Relaxed structures from a DFT study of these cases:
- solid Zr(C5H4tBu)2Cl2; molecular crystal, 2 formula units per primitive cell, hypothetical packing copied from the Ti analogue
- gaseous Zr(C5H4tBu)2Cl2; 2 formula units per primitive cell, hypothetical packing copied from the Ti analogue

They can include metastable forms, forms that only their symmetry keeps from distorting, and reference structures, such as a clean host or a free molecule. Many lattices were held, and may come from another functional.

The crystal (ZrC18H26Cl2), relaxed in rev-vdW-DF2 with the lattice free:
{"group": "P2_1", "cell": {"a": 6.62, "b": 12.834, "c": 10.513, "beta": 92.7}, "sites": [["C", "2a", 0.0486, 0.2252, 0.7496], ["C", "2a", 0.1145, 0.0367, 0.5903], ["C", "2a", 0.1612, 0.5418, 0.7376], ["C", "2a", 0.1762, 0.7303, 0.9042], ["C", "2a", 0.1959, 0.9501, 0.5262], ["C", "2a", 0.234, 0.821, 0.9739], ["C", "2a", 0.2577, 0.1732, 0.7605], ["C", "2a", 0.2616, 0.0728, 0.684], ["C", "2a", 0.3219, 0.1551, 0.9012], ["C", "2a", 0.3248, 0.71, 0.8128], ["C", "2a", 0.3458, 0.6136, 0.7302], ["C", "2a", 0.3791, 0.6424, 0.5907], ["C", "2a", 0.3902, 0.9288, 0.5826], ["C", "2a", 0.4126, 0.2482, 0.7035], ["C", "2a", 0.4141, 0.8601, 0.9238], ["C", "2a", 0.4301, 0.0043, 0.6803], ["C", "2a", 0.464, 0.0544, 0.2181], ["C", "2a", 0.4698, 0.7917, 0.8247], ["Cl", "2a", 0.0927, 0.2783, 0.3708], ["Cl", "2a", 0.0989, 0.4779, 0.1269], ["H", "2a", 0.0029, 0.2409, 0.6492], ["H", "2a", 0.0216, 0.5808, 0.7019], ["H", "2a", 0.0345, 0.5703, 0.4297], ["H", "2a", 0.0418, 0.6837, 0.9187], ["H", "2a", 0.0555, 0.3005, 0.8001], ["H", "2a", 0.0678, 0.6766, 0.2082], ["H", "2a", 0.1195, 0.9059, 0.4498], ["H", "2a", 0.1406, 0.5158, 0.8363], ["H", "2a", 0.1509, 0.8564, 0.0495], ["H", "2a", 0.1837, 0.4719, 0.6789], ["H", "2a", 0.2202, 0.0998, 0.9463], ["H", "2a", 0.2521, 0.6883, 0.5488], ["H", "2a", 0.3185, 0.2293, 0.9538], ["H", "2a", 0.328, 0.1036, 0.2216], ["H", "2a", 0.3674, 0.2675, 0.6041], ["H", "2a", 0.3942, 0.2989, 0.2291], ["H", "2a", 0.3943, 0.5709, 0.5339], ["H", "2a", 0.4197, 0.3209, 0.7594], ["H", "2a", 0.4296, 0.5101, 0.2617], ["H", "2a", 0.4348, 0.7137, 0.2941], ["H", "2a", 0.4402, 0.9845, 0.2766], ["H", "2a", 0.4781, 0.1251, 0.9115], ["H", "2a", 0.4801, 0.1871, 0.4173], ["H", "2a", 0.481, 0.0299, 0.1189], ["H", "2a", 0.4937, 0.8676, 0.5554], ["H", "2a", 0.4994, 0.9284, 0.9562], ["Zr", "2a", 0.1552, 0.8864, 0.7508]]}

A free molecule (18 C, 2 Cl, 26 H and 1 Zr atoms), relaxed in rev-vdW-DF2:
47
pbc="F F F"
H 2.996 0.501 1.678
H 4.29 1.703 1.431
H 3.408 1.066 0.028
H 3.2 3.225 3.064
H 1.545 3.826 2.822
H 1.813 2.135 3.331
H 2.907 3.461 -0.664
H 3.755 4.077 0.781
H 2.068 4.566 0.456
H -3.461 -2.621 0.316
H -2.738 -4.178 -0.18
H -4.079 -3.484 -1.118
H -1.265 -4.329 -2.235
H -1.104 -2.929 -3.327
H -2.677 -3.759 -3.168
H -3.748 -1.543 -2.632
H -2.186 -0.705 -2.734
H -3.187 -0.557 -1.256
H -1.229 1.343 -1.791
H -2.432 2.253 0.448
H 2.275 -1.034 -0.525
H 1.511 -2.525 1.592
H 1.435 1.351 -1.356
H -0.529 2.784 2.262
H 0.18 -0.875 -2.22
H -1.046 -3.249 1.224
Cl 0.602 -0.222 3.057
Cl -2.683 -0.392 1.551
C 3.299 1.374 1.081
C 2.198 2.947 2.7
C 2.782 3.73 0.397
C -3.17 -3.234 -0.548
C -1.779 -3.433 -2.618
C -2.861 -1.245 -2.05
C 2.286 2.523 1.227
C -2.182 -2.492 -1.459
C -0.732 1.651 -0.874
C -1.362 2.153 0.292
C 1.297 -1.484 -0.376
C 0.904 -2.289 0.723
C 0.675 1.646 -0.636
C -0.356 2.429 1.249
C 0.183 -1.393 -1.263
C -0.447 -2.665 0.529
C 0.921 2.147 0.672
C -0.898 -2.141 -0.721
Zr -0.379 -0.112 0.839

A free molecule (18 C, 2 Cl, 26 H and 1 Zr atoms), relaxed in rev-vdW-DF2:
47
pbc="F F F"
H -0.302 3.715 0.946
H 0.909 4.846 1.605
H -0.179 3.978 2.712
H 2.827 3.699 0.489
H 3.044 1.936 0.619
H 1.67 2.592 -0.3
H 1.786 3.042 4.022
H 2.835 4.031 2.968
H 3.155 2.287 3.164
H 0.309 -0.15 -3.079
H -1.435 0.05 -3.367
H -0.415 -0.724 -4.606
H -2.943 -2.026 -3.525
H -2.275 -3.645 -3.188
H -1.827 -2.787 -4.689
H 0.617 -2.964 -4.209
H 0.215 -3.933 -2.774
H 1.283 -2.506 -2.621
H -1.655 -0.661 3.178
H 0.772 -1.855 2.91
H -1.249 -2.923 1.781
H -3.157 -1.088 1.163
H -1.388 1.911 2.448
H 2.509 0.004 2.066
H 0.207 -3.368 -0.432
H -2.882 -0.464 -1.43
Cl -1.044 1.704 -0.726
Cl 1.889 -0.661 -0.717
C 0.398 3.885 1.777
C 2.294 2.74 0.593
C 2.359 3.044 3.082
C -0.579 -0.624 -3.521
C -2.046 -2.657 -3.617
C 0.396 -2.906 -3.132
C 1.439 2.761 1.872
C -0.832 -2.013 -2.908
C -0.737 -0.187 2.841
C 0.536 -0.814 2.702
C -1.403 -2.453 0.813
C -2.405 -1.493 0.489
C -0.589 1.174 2.473
C 1.456 0.176 2.272
C -0.648 -2.7 -0.36
C -2.267 -1.177 -0.887
C 0.776 1.416 2.13
C -1.186 -1.922 -1.43
Zr -0.236 -0.291 0.403
